Relaxed surfaces of CuGe2As3 (Cc)

Miller indices refer to the conventional cell with roughly a = 6.9 Å, b = 12.1 Å, c = 7.0 Å, beta = 109.4°. A slab's termination, or an adsorbate's site, needn't be the most stable one. Unless it was free, the lattice is the bulk crystal's, which may come from another functional.

A (101) slab with H added as an adsorbate (As30Cu10Ge20H), relaxed in RPBE with the first 32 atoms held:
61
Lattice="11.4413 0 0 0 12.1817 0 0 0 22.4295" pbc="T T F"
As 10.198 7.026 5.341
As 4.477 11.247 5.341
As 10.107 2.927 5.868
As 4.386 3.164 5.868
As 4.451 7.147 5.961
As 10.172 11.126 5.961
Cu 3.421 0.984 6.285
Cu 9.142 5.107 6.285
Ge 9.177 8.819 6.458
Ge 3.457 9.453 6.458
Ge 8.911 0.972 6.765
Ge 3.191 5.119 6.765
Cu 11.105 7.248 7.623
Cu 5.384 11.024 7.623
As 1.589 1.058 7.849
As 7.31 5.033 7.849
Ge 5.749 3.02 7.915
Ge 0.028 3.071 7.915
As 1.446 9.096 7.921
As 7.167 9.176 7.921
As 6.895 0.787 8.043
As 1.174 5.304 8.043
Ge 5.807 7.062 8.064
Ge 0.087 11.211 8.064
Cu 8.6 1.014 9.902
Cu 2.879 5.077 9.902
As 10.103 7.09 9.883
As 4.382 11.182 9.883
As 9.97 2.994 9.954
As 4.25 3.097 9.954
Ge 2.927 9.119 9.954
Ge 8.648 9.154 9.954
Ge 2.805 0.987 10.075
Ge 8.52 5.108 10.08
As 4.35 7.061 10.115
As 10.061 11.211 10.107
As 7.162 1.089 11.836
As 1.546 5.014 11.878
Ge 0.022 2.996 12.017
Ge 0.04 7.04 12.047
As 1.459 9.149 12.017
As 7.175 9.111 11.992
As 1.365 0.838 12.149
Ge 5.683 3.155 12.065
Ge 5.73 11.19 12.056
As 7.087 5.271 12.162
Cu 5.511 7.201 12.237
Cu 11.211 11.087 12.244
Ge 9.289 9.447 13.296
Ge 3.527 8.774 13.398
Cu 3.319 0.796 13.545
Cu 9.053 5.212 13.533
Ge 8.954 1.1 13.556
Ge 2.949 4.915 13.963
As 4.361 2.885 14.118
As 10.149 3.153 14.126
As 10.183 7.268 14.117
As 4.479 10.952 14.149
As 4.456 6.852 14.465
As 10.106 11.369 14.519
H 1.948 4.808 15.158

A (101) slab with H added as an adsorbate (As30Cu10Ge20H), relaxed in RPBE with the first 36 atoms held:
61
Lattice="11.4413 0 0 0 12.1817 0 0 0 22.4295" pbc="T T F"
As 4.392 6.913 5.408
As 10.113 11.36 5.408
As 4.439 2.914 5.798
As 10.159 3.177 5.798
As 10.194 7.279 5.796
As 4.473 10.994 5.796
Cu 3.336 0.864 6.415
Ge 8.985 1.099 6.357
Ge 3.265 4.992 6.357
Cu 9.057 5.227 6.415
Ge 3.578 8.821 6.66
Ge 9.298 9.451 6.66
Cu 5.436 7.162 7.735
Cu 11.156 11.11 7.735
As 1.378 0.814 7.808
As 7.099 5.276 7.808
Ge 0.013 2.946 7.903
Ge 5.734 3.145 7.903
Ge 0.018 7.08 7.875
As 7.163 9.095 7.939
As 1.443 9.178 7.939
Ge 5.739 11.192 7.875
As 7.199 1.068 8.086
As 1.478 5.023 8.086
Ge 2.826 0.999 9.893
Ge 8.546 5.092 9.893
As 4.281 7.033 9.883
As 10.002 11.239 9.883
Cu 8.6 1.014 10.027
As 9.97 2.994 9.976
As 4.25 3.097 9.976
Cu 2.879 5.077 10.027
As 10.103 7.09 10.047
Ge 2.927 9.119 9.976
Ge 8.648 9.154 9.976
As 4.382 11.182 10.047
As 6.88 0.819 11.875
As 1.384 5.31 11.927
Ge 5.757 7.057 11.904
Ge 0.101 11.211 11.867
Ge 0.069 3.162 12.008
As 1.456 9.083 12.016
As 7.157 9.156 12.006
As 1.586 1.087 12.075
Ge 5.698 3.035 12.058
As 7.283 5.036 12.068
Cu 11.198 7.181 12.274
Cu 5.416 11.012 12.301
Ge 8.916 0.989 13.13
Ge 9.193 8.805 13.442
Ge 3.465 9.423 13.504
Cu 3.406 1.064 13.649
Cu 9.128 5.087 13.608
Ge 2.991 5.149 13.826
As 10.13 2.927 14.047
As 10.162 11.128 13.951
As 4.523 7.178 14.065
As 4.474 3.167 14.172
As 10.228 6.997 14.53
As 4.447 11.286 14.541
H 2.192 5.228 15.17

A (101) slab with H added as an adsorbate (As30Cu10Ge20H), relaxed in RPBE with the first 32 atoms held:
61
Lattice="11.4413 0 0 0 12.1817 0 0 0 22.4295" pbc="T T F"
As 10.198 7.026 5.341
As 4.477 11.247 5.341
As 10.107 2.927 5.868
As 4.386 3.164 5.868
As 4.451 7.147 5.961
As 10.172 11.126 5.961
Cu 3.421 0.984 6.285
Cu 9.142 5.107 6.285
Ge 9.177 8.819 6.458
Ge 3.457 9.453 6.458
Ge 8.911 0.972 6.765
Ge 3.191 5.119 6.765
Cu 11.105 7.248 7.623
Cu 5.384 11.024 7.623
As 1.589 1.058 7.849
As 7.31 5.033 7.849
Ge 5.749 3.02 7.915
Ge 0.028 3.071 7.915
As 1.446 9.096 7.921
As 7.167 9.176 7.921
As 6.895 0.787 8.043
As 1.174 5.304 8.043
Ge 5.807 7.062 8.064
Ge 0.087 11.211 8.064
Cu 8.6 1.014 9.902
Cu 2.879 5.077 9.902
As 10.103 7.09 9.883
As 4.382 11.182 9.883
As 9.97 2.994 9.954
As 4.25 3.097 9.954
Ge 2.927 9.119 9.954
Ge 8.648 9.154 9.954
Ge 2.796 0.976 10.077
Ge 8.531 5.109 10.075
As 4.347 7.055 10.113
As 10.056 11.205 10.101
As 7.18 1.084 11.844
As 1.604 5.025 11.94
Ge 0.046 3.029 11.993
Ge 5.73 3.182 12.01
Ge 0.077 7.03 12.024
As 1.483 9.149 12.027
As 7.183 9.116 11.996
As 1.346 0.839 12.137
Ge 5.729 11.192 12.065
As 7.103 5.305 12.163
Cu 5.505 7.206 12.232
Cu 11.219 11.078 12.228
Ge 9.318 9.464 13.271
Ge 3.557 8.778 13.435
Ge 8.996 1.098 13.545
Cu 9.075 5.21 13.529
Cu 3.267 0.691 13.568
As 4.092 2.945 13.892
As 10.179 3.158 14.116
As 10.202 7.272 14.083
As 4.525 10.954 14.184
Ge 2.597 5.03 14.331
As 4.424 6.824 14.449
As 10.133 11.37 14.524
H 5.132 3.116 15.012
